Relaxed structures: P63/mmc Hf(0001) on I4/mcm Ta2B(211)

12 cells of Hf(0001) on 3 of Ta2B(211), with [5-1-40] along [11-3]; the film is strained by +2.7% and −1.5% in the plane and −0.4% along its normal. The learned potential PET-MAD placed the film on the substrate, for up to three pairs of terminations. DFT then relaxed up to 6 Å on each side of the interface, with the rest of the substrate held and the rest of the film rigid, and the same atoms of each slab alone.

The interface (B36Hf60Ta72), relaxed in r2SCAN+rVV10:
168
Lattice="3.7326 7.4747 0 -10.5114 7.4747 0 0 0 38.4" pbc="T T F"
B -3.888 3.3 7.156
B 0.86 3.3 7.156
Ta -6.219 7.02 7.25
Ta -1.471 7.02 7.25
Ta 3.277 7.02 7.25
B -4.903 10.775 7.156
Ta -1.547 3.808 7.338
Ta -7.31 11.283 7.338
Ta -2.562 11.283 7.338
Ta -8.465 8.738 7.502
Ta -3.717 8.738 7.502
Ta 1.031 8.738 7.502
B -0.197 1.941 7.819
Ta -3.871 5.661 7.755
Ta 0.878 5.661 7.755
B -5.961 9.415 7.819
B -1.213 9.415 7.819
Ta -4.886 13.136 7.755
B -7.543 7.215 9.263
B -2.795 7.215 9.263
B 1.953 7.216 9.263
Ta -3.912 3.442 9.448
Ta 0.836 3.442 9.448
Ta -4.928 10.917 9.448
Ta -6.22 5.224 9.7
Ta -1.472 5.224 9.7
Ta -9.855 7.812 9.665
Ta -5.107 7.812 9.665
Ta -0.359 7.812 9.665
Ta -7.236 12.699 9.7
Ta -1.578 2.156 10.02
Ta -7.341 9.631 10.02
Ta -2.593 9.631 10.02
B -3.784 5.833 10.165
B 0.964 5.833 10.165
B -4.799 13.308 10.165
B -5.225 3.794 11.494
B -0.477 3.794 11.494
B -6.241 11.269 11.494
Ta -7.438 7.363 11.65
Ta -2.69 7.363 11.65
Ta 2.058 7.363 11.65
Ta 0.737 1.778 11.986
Ta -2.767 4.269 11.984
Ta 1.981 4.269 11.984
Ta -5.027 9.253 11.986
Ta -0.279 9.253 11.986
Ta -3.783 11.743 11.984
Ta -5.102 6.177 12.365
Ta -0.354 6.177 12.365
Ta -6.118 13.652 12.365
B -1.637 2.149 12.555
B -7.401 9.623 12.555
B -2.653 9.623 12.555
B -8.645 7.874 13.694
B -3.897 7.874 13.694
B 0.851 7.874 13.694
Ta -5.181 3.845 13.883
Ta -0.433 3.845 13.883
Ta -6.196 11.32 13.883
Ta -0.498 0.789 14.248
Ta -7.472 5.748 14.281
Ta 2.025 5.75 14.262
Ta -2.73 5.753 14.276
Ta -6.267 8.259 14.269
Ta -1.521 8.265 14.255
Ta -2.84 2.677 14.605
Ta -8.6 10.143 14.615
Ta -3.857 10.142 14.62
B -5.07 6.215 14.788
B -0.309 6.219 14.764
B -6.063 13.693 14.764
B -1.728 4.24 16.062
B -7.48 11.703 16.07
B -2.748 11.7 16.092
Ta -8.672 7.854 16.195
Ta -3.931 7.856 16.223
Ta 0.818 7.872 16.188
Ta -0.443 2.233 16.545
Ta -4.048 4.779 16.534
Ta 0.716 4.779 16.506
Ta -5.061 12.268 16.543
Ta -6.198 9.688 16.575
Ta -1.459 9.696 16.575
Ta 3.161 6.641 16.816
Ta -6.352 6.62 16.899
Ta -1.577 6.622 16.851
B -2.745 2.811 16.989
B -8.502 10.275 17
B -3.76 10.259 17.004
B -10.029 8.191 18.339
B -5.281 8.11 18.427
B -0.493 8.153 18.358
Ta -1.628 4.375 18.478
Ta -2.718 11.815 18.527
Ta -7.421 11.871 18.496
Ta -1.824 1.369 18.775
Ta -3.951 6.174 18.832
Ta 0.848 6.237 18.773
Ta -7.59 8.747 18.866
Ta -2.8 8.733 18.851
Ta -5.038 13.678 18.902
Ta -5.151 10.473 18.989
Ta -4.124 3.08 19.067
Ta 0.707 3.093 19.052
B 3.216 6.846 19.104
B -1.454 6.753 19.185
B -6.279 6.744 19.323
Hf 0.158 1.13 20.948
Hf 0.107 8.032 20.907
Hf -5.068 8.292 20.968
Hf -7.417 13.285 21.248
Hf -2.446 3.326 21.28
Hf 0.142 4.865 21.303
Hf -5.379 5.247 21.263
Hf -7.596 10.256 21.302
Hf -2.553 6.514 21.351
Hf -7.813 7.073 21.447
Hf -2.281 9.792 21.403
Hf -4.782 11.638 21.45
Hf -1.93 1.649 23.741
Hf 0.941 2.948 23.718
Hf -9.863 7.297 23.747
Hf -1.248 7.944 23.747
Hf -4.531 3.578 23.767
Hf -1.642 4.833 23.809
Hf -7.179 5.377 23.833
Hf 1.324 6.109 23.794
Hf -4.334 6.733 23.78
Hf -6.847 8.608 23.819
Hf -3.972 9.781 23.806
Hf -6.591 11.71 23.828
Hf -0.176 1.527 26.262
Hf -2.804 3.396 26.262
Hf 0.192 4.642 26.262
Hf -5.432 5.264 26.262
Hf -2.435 6.51 26.262
Hf -8.059 7.133 26.262
Hf 0.561 7.756 26.262
Hf -5.063 8.379 26.262
Hf -2.067 9.625 26.262
Hf -7.691 10.248 26.262
Hf -4.695 11.493 26.262
Hf -7.323 13.362 26.262
Hf -1.975 1.715 28.816
Hf 1.022 2.961 28.816
Hf -4.602 3.584 28.816
Hf -1.606 4.829 28.816
Hf -7.23 5.452 28.816
Hf 1.39 6.075 28.816
Hf -4.234 6.698 28.816
Hf -9.858 7.321 28.816
Hf -1.238 7.944 28.816
Hf -6.862 8.567 28.816
Hf -3.866 9.812 28.816
Hf -6.494 11.681 28.816
Hf -0.141 1.519 31.224
Hf -2.768 3.388 31.224
Hf 0.228 4.633 31.224
Hf -5.396 5.256 31.224
Hf -2.4 6.502 31.224
Hf -8.024 7.125 31.224
Hf 0.596 7.748 31.224
Hf -5.028 8.371 31.224
Hf -2.032 9.617 31.224
Hf -7.656 10.239 31.224
Hf -4.66 11.485 31.224
Hf -7.288 13.354 31.224

The strained slab of P63/mmc Hf(0001) alone (Hf60), relaxed in r2SCAN+rVV10:
60
Lattice="3.7326 7.4747 0 -10.5114 7.4747 0 0 0 23.04" pbc="T T F"
Hf -0.117 1.561 6.616
Hf -2.745 3.43 6.616
Hf 0.251 4.676 6.616
Hf -5.373 5.299 6.616
Hf -2.377 6.545 6.616
Hf -8.001 7.167 6.615
Hf 0.619 7.79 6.615
Hf -5.005 8.413 6.615
Hf -2.008 9.658 6.615
Hf -7.632 10.282 6.614
Hf -4.638 11.527 6.616
Hf -7.265 13.396 6.616
Hf -1.952 1.745 8.971
Hf 1.046 2.99 8.971
Hf -4.58 3.614 8.971
Hf -1.583 4.859 8.972
Hf -7.207 5.482 8.971
Hf 1.413 6.105 8.971
Hf -4.211 6.728 8.972
Hf -9.835 7.35 8.972
Hf -1.215 7.974 8.971
Hf -6.839 8.597 8.971
Hf -3.842 9.842 8.971
Hf -6.471 11.711 8.972
Hf -0.153 1.566 11.519
Hf -2.781 3.435 11.519
Hf 0.215 4.68 11.519
Hf -5.409 5.303 11.519
Hf -2.413 6.549 11.519
Hf -8.037 7.172 11.519
Hf 0.584 7.795 11.519
Hf -5.04 8.418 11.519
Hf -2.044 9.664 11.519
Hf -7.668 10.286 11.519
Hf -4.672 11.532 11.519
Hf -7.3 13.401 11.519
Hf -1.952 1.754 14.073
Hf 1.044 2.999 14.073
Hf -4.58 3.622 14.073
Hf -1.583 4.868 14.073
Hf -7.207 5.491 14.073
Hf 1.413 6.114 14.073
Hf -4.211 6.737 14.073
Hf -9.835 7.36 14.073
Hf -1.215 7.982 14.073
Hf -6.839 8.605 14.073
Hf -3.843 9.851 14.073
Hf -6.471 11.72 14.073
Hf -0.118 1.558 16.482
Hf -2.746 3.426 16.482
Hf 0.251 4.672 16.482
Hf -5.373 5.295 16.482
Hf -2.377 6.541 16.482
Hf -8.001 7.164 16.482
Hf 0.619 7.787 16.482
Hf -5.005 8.409 16.482
Hf -2.009 9.655 16.482
Hf -7.633 10.278 16.482
Hf -4.637 11.524 16.482
Hf -7.265 13.393 16.482
